Relaxed structures: Im-3m Na(100) on Pnma MoO3(100)

4 cells of Na(100) on 5 of MoO3(100), with [010] along [02-1]; the film is strained by +4.3% and −1.5% in the plane and −1.6% along its normal. The learned potential PET-MAD placed the film on the substrate, for up to three pairs of terminations. DFT then relaxed up to 6 Å on each side of the interface, with the rest of the substrate held and the rest of the film rigid, and the same atoms of each slab alone.

The interface (Mo30Na24O90), relaxed in r2SCAN+rVV10:
144
Lattice="-7.3737 3.9015 0 -3.6869 -7.8029 0 0 0 43.2" pbc="T T F"
O -10.141 -3.789 6.59
O -6.455 -3.789 6.59
O -2.768 -3.789 6.59
O -6.455 0.112 6.59
O -2.768 0.112 6.59
Mo -10.141 -3.619 8.246
Mo -6.454 -3.619 8.246
Mo -2.768 -3.619 8.246
Mo -6.454 0.282 8.246
Mo -2.768 0.282 8.246
O -6.456 -5.787 8.463
O -2.769 -5.787 8.463
O -6.456 -1.886 8.463
O -2.769 -1.886 8.463
O -6.456 2.015 8.463
O -8.299 -3.917 8.787
O -4.612 -3.917 8.787
O -8.299 -0.015 8.787
O -4.612 -0.015 8.787
O -0.925 -0.015 8.787
O -10.143 -3.9 10.624
O -6.456 -3.9 10.624
O -2.77 -3.9 10.624
O -6.456 0.001 10.624
O -2.77 0.001 10.624
O -4.614 -5.923 10.924
O -8.301 -2.022 10.924
O -4.614 -2.022 10.924
O -8.3 1.88 10.924
O -4.614 1.88 10.924
Mo -8.297 -4.194 11.152
Mo -4.61 -4.194 11.152
Mo -8.297 -0.292 11.152
Mo -4.61 -0.292 11.152
Mo -0.923 -0.292 11.152
O -8.296 -4.035 12.817
O -4.609 -4.035 12.817
O -8.296 -0.134 12.817
O -4.609 -0.134 12.817
O -0.922 -0.134 12.817
O -6.452 -5.986 13.412
O -10.139 -2.085 13.412
O -6.452 -2.085 13.412
O -2.765 -2.085 13.412
O -6.452 1.817 13.412
Mo -6.452 -6.152 15.078
Mo -10.139 -2.25 15.078
Mo -6.452 -2.25 15.078
Mo -2.765 -2.25 15.078
Mo -6.452 1.651 15.078
O -10.139 -3.984 15.3
O -6.452 -3.984 15.3
O -2.765 -3.984 15.3
O -6.452 -0.082 15.3
O -2.765 -0.082 15.3
O -4.609 -5.853 15.608
O -8.296 -1.951 15.608
O -4.609 -1.951 15.608
O -0.922 -1.951 15.608
O -4.609 1.95 15.608
O -6.452 -5.852 17.428
O -2.765 -5.852 17.428
O -6.452 -1.95 17.428
O -2.765 -1.95 17.428
O -6.452 1.951 17.428
O -8.296 -3.819 17.736
O -4.609 -3.819 17.736
O -8.296 0.082 17.736
O -4.609 0.082 17.736
O -0.922 0.082 17.736
Mo -4.609 -5.553 17.959
Mo -8.296 -1.651 17.959
Mo -4.609 -1.651 17.959
Mo -0.922 -1.651 17.959
Mo -4.609 2.25 17.959
O -4.609 -5.718 19.625
O -8.296 -1.817 19.625
O -4.609 -1.817 19.625
O -0.922 -1.817 19.625
O -4.609 2.085 19.625
O -10.139 -3.767 20.22
O -6.452 -3.767 20.22
O -2.765 -3.767 20.22
O -6.452 0.134 20.22
O -2.765 0.134 20.22
Mo -10.149 -3.685 21.873
Mo -6.463 -3.713 21.877
Mo -2.754 -3.7 21.876
Mo -6.444 0.196 21.877
Mo -2.779 0.198 21.883
O -6.473 -5.747 22.115
O -2.75 -5.737 22.116
O -2.757 -1.854 22.121
O -6.454 -1.849 22.136
O -6.454 2.029 22.132
O -8.313 -3.806 22.542
O -0.917 0.116 22.518
O -4.598 -3.793 22.565
O -8.271 0.096 22.624
O -4.645 0.099 22.627
O -2.716 0.068 24.223
O -10.161 -3.832 24.321
O -6.493 -3.832 24.316
O -2.795 -3.837 24.5
O -4.625 -5.783 24.724
Mo -8.326 -3.845 24.712
Mo -4.623 -3.844 24.674
O -8.304 -1.869 24.669
O -4.593 -1.87 24.749
Mo -8.28 0.041 24.725
Mo -0.936 0.058 24.721
O -0.911 -1.898 24.752
O -6.39 0.06 24.837
Mo -4.537 0.055 24.81
O -4.608 2.021 24.796
Na -2.799 -5.763 26.244
Na -6.439 -5.629 26.217
Na -2.76 -2.079 26.23
Na -6.471 -1.976 26.183
Na -6.513 2.047 26.381
O -4.792 -3.818 26.54
O -8.325 -3.744 26.51
O -0.948 0.068 26.545
O -8.472 0 26.611
O -4.033 0.071 26.577
Na -2.475 0.112 28.27
Na -4.648 -3.529 28.72
Na -8.325 -0.765 28.664
Na -7.674 -4.349 30.351
Na -5.388 -0.331 30.598
Na -3.72 -6.363 30.681
Na -1.844 -2.241 30.865
Na -4.628 -3.317 32.753
Na -8.315 -1.366 32.753
Na -2.784 0.585 32.753
Na -6.471 2.536 32.753
Na -3.704 -6.238 34.775
Na -7.391 -4.287 34.775
Na -1.861 -2.337 34.775
Na -5.548 -0.386 34.775
Na -4.621 -3.31 36.886
Na -8.308 -1.359 36.886
Na -2.777 0.592 36.886
Na -6.464 2.543 36.886

The strained slab of Im-3m Na(100) alone (Na24), relaxed in r2SCAN+rVV10:
24
Lattice="-7.3737 3.9015 0 -3.6869 -7.8029 0 0 0 24" pbc="T T F"
Na -3.644 -6.413 6.591
Na -7.337 -4.465 6.59
Na -1.801 -2.517 6.586
Na -5.494 -0.563 6.583
Na -4.569 -3.486 8.71
Na -8.254 -1.539 8.716
Na -2.728 0.407 8.709
Na -6.416 2.36 8.716
Na -3.651 -6.418 10.855
Na -7.333 -4.472 10.855
Na -1.808 -2.519 10.859
Na -5.49 -0.567 10.861
Na -4.572 -3.495 13.027
Na -8.258 -1.544 13.027
Na -2.728 0.406 13.027
Na -6.415 2.357 13.027
Na -3.648 -6.417 15.048
Na -7.335 -4.466 15.048
Na -1.804 -2.515 15.048
Na -5.491 -0.565 15.048
Na -4.565 -3.488 17.159
Na -8.252 -1.537 17.159
Na -2.721 0.413 17.159
Na -6.408 2.364 17.159
